Relaxed structures from a DFT study of the asymmetric 45.0° grain boundary (4 -4 1)/(-1 -14 10) (Σ99) in fluorite CoSi2

They can include metastable forms and reference structures, such as a clean host or a free molecule. Learned potentials proposed many of the starting structures, and made any amorphous part.

A form of the boundary (191 Co and 382 Si atoms), relaxed in r2SCAN:
573
Lattice="11.276 0 0.0102 3.7587 21.5918 0.004 -1.3424 5.0662 29.7302" pbc="T T T"
Si 8.457 5.425 0.05
Si 4.701 5.457 0.034
Si 2.834 16.133 0.016
Co 12.229 17.43 0.222
Co 4.697 17.453 0.293
Co 8.457 17.452 0.259
Si 12.226 8.046 0.44
Si 10.347 18.736 0.424
Si 6.576 18.783 0.434
Si 4.698 8.033 0.497
Si 8.449 8.035 0.492
Si 14.096 18.764 0.474
Co 6.569 9.348 0.735
Co 10.339 9.345 0.683
Co 2.834 9.355 0.702
Si 8.463 10.634 0.928
Si 12.216 10.63 0.944
Si 6.571 21.417 0.89
Si 14.104 21.45 0.91
Si 10.342 21.468 0.908
Si 4.699 10.657 1.002
Co 0.936 1.176 1.119
Co 4.695 1.16 1.115
Co 8.467 1.171 1.207
Si 2.815 2.477 1.352
Si 6.577 2.486 1.354
Si 10.341 2.501 1.354
Si 4.688 13.215 1.397
Si 8.472 13.205 1.353
Si 12.218 13.199 1.409
Co 10.325 14.515 1.604
Co 6.568 14.563 1.575
Co 2.837 14.514 1.663
Si 2.82 5.143 1.842
Si 6.578 5.101 1.835
Si 10.326 5.094 1.838
Si 12.214 15.808 1.828
Si 8.455 15.85 1.879
Si 4.68 15.862 1.932
Co 8.438 6.427 2.133
Co 12.202 6.429 2.07
Co 4.711 6.425 2.152
Si 2.817 7.725 2.343
Si 10.322 7.722 2.341
Si 8.469 18.434 2.325
Si 12.238 18.436 2.269
Si 6.569 7.741 2.405
Si 4.689 18.432 2.391
Co 10.364 19.768 2.445
Co 6.571 19.749 2.511
Co 14.088 19.8 2.526
Si 8.45 21.063 2.645
Si 4.716 21.099 2.676
Si 12.233 21.11 2.737
Si 2.838 10.293 2.806
Si 6.565 10.258 2.842
Si 10.331 10.253 2.809
Si 6.636 12.853 3.016
Si 4.684 2.169 3.147
Co 8.459 11.541 3.054
Co 12.215 11.554 3.068
Si 0.958 2.196 3.167
Co 4.72 11.645 3.186
Si 10.33 12.86 3.216
Si 8.463 2.099 3.294
Si 2.776 12.901 3.316
Co 6.577 3.45 3.444
Co 2.844 3.489 3.421
Co 10.304 3.433 3.474
Si 0.928 4.761 3.638
Si 6.523 15.467 3.647
Si 4.698 4.792 3.715
Si 8.464 4.773 3.674
Si 2.794 15.465 3.712
Si 10.318 15.472 3.658
Co 12.222 16.78 3.926
Co 8.449 16.823 4.071
Si 10.409 18.178 4.07
Si 8.413 7.349 4.238
Si 12.212 7.383 4.157
Co 4.674 16.853 4.25
Si 6.594 18.224 4.176
Si 14.066 18.238 4.161
Si 4.698 7.334 4.267
Si 10.389 20.864 4.375
Co 2.838 8.68 4.462
Co 10.289 8.653 4.502
Si 6.589 20.79 4.536
Si 14.085 20.899 4.491
Co 6.562 8.714 4.575
Si 12.143 9.94 4.697
Co 4.748 22.136 4.711
Co 8.465 22.083 4.683
Si 4.713 9.982 4.779
Si 8.426 9.967 4.817
Si 2.877 1.823 5.007
Si 6.565 1.778 4.952
Si 10.356 1.807 5.081
Co 6.452 13.528 5.113
Si 8.461 12.387 5.209
Si 12.129 12.431 5.191
Co 12.183 22.003 5.243
Si 4.464 12.413 5.339
Co 10.289 13.773 5.327
Si 8.326 14.879 5.253
Si 6.561 4.448 5.4
Si 4.654 14.942 5.412
Si 2.877 4.395 5.468
Si 10.323 4.367 5.534
Co 2.679 13.825 5.478
Si 12.068 15.136 5.466
Co 0.932 5.696 5.686
Co 8.405 5.658 5.862
Si 10.315 6.903 5.933
Si 12.259 17.822 5.855
Co 4.724 5.676 6.029
Si 2.809 6.962 6.017
Si 8.893 18.132 5.992
Si 6.596 7.049 6.072
Co 10.774 19.453 6.057
Si 4.657 20.439 6.146
Si 8.683 20.45 6.112
Co 13.76 19.513 6.242
Si 5.873 17.146 6.307
Si 2.726 9.758 6.368
Co 6.742 19.29 6.369
Si 3.554 17.533 6.501
Si 10.132 9.487 6.64
Si 1.074 1.419 6.816
Si 6.509 9.577 6.815
Si 4.723 1.245 6.859
Si 6.45 14.777 6.947
Co 8.036 16.384 6.872
Co 12.043 10.608 7.048
Si 8.39 3.836 7.085
Si 1.032 4.004 7.082
Co 8.412 11.012 7.115
Si 10.358 12.248 7.084
Si 6.472 12.275 7.064
Si 9.991 15.116 7.097
Si 2.608 15.427 7.063
Co 6.875 2.002 7.192
Co 3.047 2.769 7.153
Si 5.134 3.661 7.228
Co 4.525 11.01 7.211
Si 2.529 12.262 7.163
Co 10.449 2.719 7.294
Si 10.957 21.332 7.398
Si 13.159 22.256 7.381
Si 1.402 8.366 8.043
Co 3.789 21.293 8.026
Co 5.841 7.657 8.149
Si 7.707 6.179 8.213
Si 4.116 9.034 8.188
Co 9.827 19.495 8.245
Si 7.887 20.611 8.224
Co 3.275 6.863 8.307
Si 10.176 7.32 8.277
Si 11.733 18.248 8.254
Si 5.56 19.84 8.322
Co 0.803 6.057 8.383
Co 4.992 17.651 8.418
Si 3.158 19.113 8.378
Si 5.229 5.565 8.63
Co 11.434 15.97 8.551
Si 9.382 17.221 8.551
Si 2.671 4.511 8.739
Co 6.924 4.017 8.819
Si 6.866 16.321 8.838
Si 4.446 15.436 8.918
Si 8.186 12.578 9.017
Si 10.705 13.738 9.022
Co 6.287 13.989 8.972
Co 1.568 2.377 9.051
Si 11.179 3.891 9.137
Co 12.594 12.363 9.087
Si 1.886 14.557 9.095
Si 8.875 2.796 9.17
Co 11.83 22.265 9.312
Si 7.302 22.84 9.268
Si 6.218 1.96 9.364
Co 7.464 10.442 9.403
Si 5.574 11.85 9.37
Si 12.028 10.215 9.54
Si 3.219 11.073 9.454
Si 9.362 9.281 9.687
Si 4.923 21.871 9.819
Co 2.637 8.842 9.901
Si 11.181 20.121 9.949
Si 13.686 21.01 9.857
Co 8.816 7.069 10.022
Si 6.907 8.341 10.006
Co 6.771 20.633 10.046
Co 13.066 18.799 10.093
Si 4.509 7.554 10.203
Si 8.685 19.251 10.173
Si 1.892 6.701 10.308
Si 6.228 18.368 10.313
Co 3.791 5.378 10.43
Si 10.71 5.874 10.393
Si 3.71 17.488 10.397
Si 12.536 16.61 10.524
Co 8.143 17.037 10.494
Si 8.095 4.931 10.572
Si 10.059 15.748 10.587
Si 5.631 4.047 10.767
Co 9.368 13.517 10.807
Si 7.475 14.837 10.808
Co 3.158 15.282 10.8
Si 3.009 3.202 10.889
Co 9.967 3.704 10.937
Si 5.042 13.969 10.959
Si 0.543 2.338 11.147
Si 11.303 12.252 11.117
Si 2.489 13.074 11.057
Co 8.625 23.453 11.055
Si 8.704 11.329 11.233
Co 4.365 11.8 11.28
Si 13.062 23.071 11.274
Co 10.648 10.064 11.359
Si 6.28 10.462 11.42
Si 10.586 22.166 11.398
Co 3.616 21.764 11.632
Si 3.795 9.622 11.714
Si 8.118 21.295 11.72
Si 1.278 8.779 11.778
Si 10.012 7.893 11.888
Co 5.685 8.293 11.934
Si 3.046 19.537 11.936
Co 9.992 20.002 11.885
Si 5.504 20.434 11.896
Si 7.566 6.979 12.067
Si 11.855 18.66 12.067
Co 0.628 6.6 12.173
Co 4.939 18.234 12.175
Si 5.001 6.127 12.286
Si 9.385 17.809 12.256
Si 2.511 5.275 12.404
Co 11.245 16.458 12.412
Si 6.838 16.925 12.404
Co 6.863 4.82 12.502
Si 0.01 4.432 12.641
Si 4.361 16.044 12.59
Si 10.591 14.275 12.718
Si 1.871 15.189 12.7
Co 1.863 3.102 12.836
Si 8.707 3.51 12.812
Co 6.256 14.733 12.757
Si 6.174 2.638 12.9
Si 8.154 13.426 12.854
Co 12.489 12.995 12.953
Si 5.604 12.55 13.09
Si 7.475 23.364 13.102
Co 7.513 11.252 13.202
Si 3.125 11.716 13.24
Co 11.813 22.934 13.166
Si 11.866 10.811 13.267
Si 4.976 22.522 13.319
Si 9.414 9.965 13.395
Si 13.664 21.601 13.515
Co 2.484 9.535 13.584
Si 11.227 20.744 13.641
Co 6.838 21.194 13.593
Si 6.904 9.091 13.669
Co 8.79 7.787 13.83
Si 4.366 8.208 13.813
Si 8.712 19.867 13.799
Co 13.089 19.412 13.857
Si 1.877 7.351 13.95
Si 6.201 18.994 13.967
Si 10.653 6.476 14.106
Si 3.7 18.114 14.107
Si 8.153 5.605 14.249
Co 3.74 6.016 14.176
Si 12.48 17.226 14.221
Co 8.094 17.684 14.158
Si 5.605 4.701 14.417
Si 9.987 16.376 14.355
Co 10.021 4.284 14.52
Co 3.091 15.939 14.528
Si 3.111 3.849 14.611
Si 7.466 15.501 14.558
Co 9.362 14.19 14.676
Si 4.995 14.644 14.702
Si 0.615 2.963 14.787
Si 2.451 13.746 14.802
Co 4.98 2.533 14.866
Si 11.268 12.913 14.929
Si 13.104 23.695 14.945
Si 8.724 12.014 15.029
Co 4.357 12.469 15.055
Si 10.608 22.81 15.12
Co 10.628 10.719 15.203
Si 6.253 11.158 15.173
Co 3.699 22.374 15.211
Si 8.114 21.958 15.315
Si 3.732 10.283 15.376
Si 1.239 9.432 15.51
Si 5.566 21.054 15.483
Si 10.019 8.544 15.624
Co 5.625 8.975 15.573
Si 3.067 20.183 15.625
Co 9.979 20.642 15.555
Si 7.518 7.664 15.764
Si 11.842 19.308 15.781
Si 5.007 6.792 15.933
Co 0.63 7.247 15.874
Si 9.353 18.451 15.918
Co 4.929 18.872 15.902
Co 6.881 5.465 16.139
Si 2.492 5.915 16.091
Co 11.235 17.124 16.147
Si 6.815 17.567 16.062
Si 0.055 5.057 16.216
Si 4.305 16.694 16.337
Si 8.743 4.136 16.412
Si 10.594 14.943 16.491
Co 6.206 15.407 16.53
Si 1.853 15.848 16.464
Si 6.245 3.295 16.629
Co 1.906 3.725 16.565
Si 8.115 14.109 16.641
Co 1.23 13.664 16.778
Si 7.545 24.02 16.831
Si 5.565 13.233 16.877
Si 5.012 23.149 16.92
Co 11.857 23.557 16.895
Si 11.849 11.47 17.032
Co 7.463 11.926 16.975
Si 3.128 12.384 17.013
Si 9.358 10.615 17.141
Si 13.709 22.226 17.09
Co 6.856 21.838 17.229
Si 6.881 9.734 17.327
Co 2.474 10.201 17.32
Si 11.208 21.384 17.327
Si 8.718 20.532 17.446
Si 4.334 8.85 17.476
Co 8.78 8.425 17.556
Co 13.091 20.059 17.559
Si 1.864 7.999 17.664
Si 6.153 19.68 17.664
Si 8.216 6.225 17.835
Co 3.727 6.657 17.846
Si 10.673 7.121 17.795
Co 8.034 18.365 17.797
Si 3.707 18.765 17.843
Si 5.601 5.364 18.012
Si 9.925 17.037 18.018
Si 12.441 17.88 17.953
Co 10.103 4.895 18.099
Si 3.133 4.493 18.333
Si 7.439 16.197 18.312
Co 3.071 16.595 18.372
Si 0.657 3.588 18.457
Co 9.354 14.859 18.451
Si 5.015 15.33 18.498
Si 2.416 14.407 18.615
Si 13.177 24.321 18.584
Co 5.094 3.206 18.676
Si 11.23 13.585 18.674
Si 8.677 12.69 18.772
Co 3.752 22.955 18.794
Si 10.71 23.456 18.842
Co 10.562 11.376 18.931
Si 6.244 11.821 18.924
Co 4.351 13.141 18.924
Si 8.088 22.612 18.964
Si 3.66 10.91 19.144
Co 5.576 9.622 19.238
Si 1.183 10.049 19.207
Si 5.625 21.728 19.16
Si 10.009 9.17 19.334
Si 3.009 20.784 19.339
Co 9.928 21.281 19.301
Si 7.491 8.291 19.418
Si 11.827 19.958 19.423
Si 9.21 19.105 19.528
Si 5.034 7.408 19.558
Co 0.653 7.86 19.639
Co 6.949 6.026 19.685
Si 6.812 18.318 19.725
Co 4.903 19.59 19.71
Si 2.538 6.538 19.782
Co 11.082 17.817 19.83
Si 8.796 4.788 19.912
Si 0.033 5.649 19.874
Si 4.357 17.377 20.044
Si 1.691 16.444 20.191
Si 10.5 15.586 20.278
Co 6.255 16.217 20.329
Co 1.889 4.394 20.419
Si 8.145 14.808 20.361
Si 7.501 24.699 20.368
Si 6.417 3.819 20.463
Si 11.833 12.102 20.636
Co 1.125 14.295 20.644
Si 2.54 22.768 20.594
Si 4.844 23.863 20.561
Si 3.014 12.92 20.709
Si 5.533 14.081 20.715
Co 12.151 24.281 20.68
Si 9.273 11.223 20.813
Co 7.432 12.67 20.759
Si 6.853 10.338 20.894
Co 6.795 22.642 20.912
Si 11.048 22.148 20.992
Si 8.49 21.094 21.101
Si 4.337 9.438 21.181
Co 2.285 10.689 21.18
Co 8.728 9.008 21.313
Co 12.916 20.602 21.348
Si 8.159 6.818 21.41
Si 10.561 7.546 21.353
Co 10.444 19.796 21.424
Si 5.832 6.048 21.507
Co 3.892 7.164 21.486
Si 1.986 8.411 21.477
Si 9.603 17.625 21.544
Si 3.543 19.339 21.454
Si 6.012 20.48 21.519
Co 7.878 19.002 21.582
Co 9.93 5.366 21.705
Si 12.317 18.293 21.689
Si 2.762 5.327 22.333
Si 0.56 4.402 22.35
Co 3.27 23.94 22.437
Co 9.194 15.649 22.52
Si 8.585 22.998 22.503
Co 6.844 24.657 22.539
Si 3.728 11.543 22.634
Si 3.361 14.411 22.648
Si 11.19 14.397 22.568
Co 5.307 15.647 22.617
Si 12.687 22.655 22.649
Si 5.329 22.823 22.646
Co 10.672 23.89 22.578
Si 11.111 11.232 22.668
Si 7.247 14.384 22.668
Co 1.676 16.051 22.683
Si 7.269 11.882 22.784
Co 5.683 10.275 22.859
Si 7.21 17.082 22.916
Si 12.645 25.24 22.915
Si 8.996 25.414 22.872
Si 3.587 17.172 23.091
Si 10.165 9.126 23.23
Co 6.977 7.368 23.363
Si 7.846 9.513 23.424
Si 10.993 16.901 23.364
Co -0.041 7.146 23.489
Si 5.036 6.209 23.62
Si 9.062 6.219 23.585
Co 2.945 7.206 23.674
Si 4.827 8.526 23.739
Si 7.123 19.61 23.66
Si 10.91 19.696 23.715
Co 8.995 20.982 23.702
Si 3.404 19.756 23.799
Si 1.46 8.836 23.876
Co 5.314 21 23.869
Co 12.787 20.963 24.045
Si 3.396 22.292 24.198
Si 1.651 11.523 24.266
Si 9.065 11.717 24.319
Co 11.04 12.834 24.254
Si 7.158 22.211 24.331
Si 10.842 22.263 24.263
Co 3.43 12.885 24.404
Si 9.255 14.245 24.393
Co 1.536 4.656 24.489
Si 5.393 11.78 24.478
Si 1.59 14.228 24.541
Si 5.258 14.272 24.523
Co 7.267 13.131 24.618
Si 10.842 24.836 24.724
Si 3.364 24.852 24.65
Si 7.154 24.881 24.779
Si 5.293 16.692 24.914
Co 8.972 4.522 25.021
Co 5.254 4.576 25.048
Si 1.576 16.718 25.034
Si 9.006 16.676 24.952
Si -0.366 5.76 25.24
Si 7.13 5.869 25.195
Co 7.158 17.945 25.156
Co 3.43 18.006 25.23
Co 10.881 17.979 25.269
Si 3.331 5.795 25.356
Co 9.045 9.806 25.482
Si 5.306 19.31 25.493
Si 9.021 19.325 25.464
Si -0.347 8.42 25.57
Si 7.125 8.435 25.556
Si 1.507 19.276 25.574
Si 3.311 8.481 25.661
Co 5.271 9.835 25.66
Co 1.498 9.879 25.805
Si 10.925 11.193 26.019
Si 9.021 21.867 26.016
Si 3.401 11.187 26.074
Si 7.196 11.192 26.085
Si 5.255 21.886 26.057
Si 12.791 21.898 26.093
Co 3.415 23.226 26.257
Co 7.142 23.209 26.287
Co 10.875 23.17 26.311
Si 10.943 13.757 26.416
Si 5.256 24.56 26.437
Si 3.39 13.799 26.515
Co 8.999 15.014 26.545
Si 9.035 24.49 26.584
Si 12.761 24.463 26.564
Si 7.083 13.806 26.715
Co 1.504 15.105 26.663
Co 5.26 15.118 26.678
Si 3.388 16.405 26.922
Si 7.154 16.401 26.89
Si 10.881 16.366 26.925
Si 1.486 5.549 26.994
Si 5.269 5.596 27.086
Si 9.003 5.56 27.055
Co -0.368 6.858 27.205
Co 7.148 6.91 27.22
Co 3.356 6.891 27.286
Si 9.03 8.227 27.34
Si 7.15 18.918 27.327
Si 5.25 8.225 27.407
Si 3.397 18.937 27.39
Si 10.902 18.934 27.389
Si 1.481 8.223 27.463
Co 5.282 20.231 27.598
Co 9.008 20.233 27.58
Co 1.517 20.23 27.661
Si 9.04 10.797 27.8
Si 5.264 10.809 27.852
Si 1.505 10.851 27.903
Si 10.899 21.516 27.889
Si 3.393 21.565 27.894
Si 7.141 21.557 27.896
Co 3.394 12.144 28.127
Co 10.883 12.145 28.068
Co 7.151 12.095 28.157
Si 9.031 13.444 28.334
Si 1.501 13.459 28.323
Si 5.247 13.454 28.378
Si 3.378 24.158 28.377
Si 7.142 24.173 28.377
Si 10.905 24.182 28.379
Co 5.252 25.487 28.524
Co 9.024 25.499 28.616
Co 12.783 25.483 28.613
Si 9.02 16.001 28.73
Si -0.385 5.209 28.821
Si 3.377 5.191 28.823
Si 7.148 5.242 28.841
Si 1.503 16.029 28.787
Si 5.257 16.025 28.803
Co 3.38 17.313 29.048
Co 7.15 17.311 28.996
Co 10.885 17.304 29.029
Si 5.27 18.624 29.239
Si 9.021 18.626 29.234
Si -0.377 7.895 29.258
Si 3.372 7.923 29.307
Si 7.143 7.876 29.297
Si 1.493 18.612 29.292
Co 9.022 9.205 29.439
Co 1.49 9.228 29.509
Co 5.262 9.207 29.472
Si -0.391 10.526 29.705
Si 5.262 21.234 29.682
Si 9.018 21.202 29.697
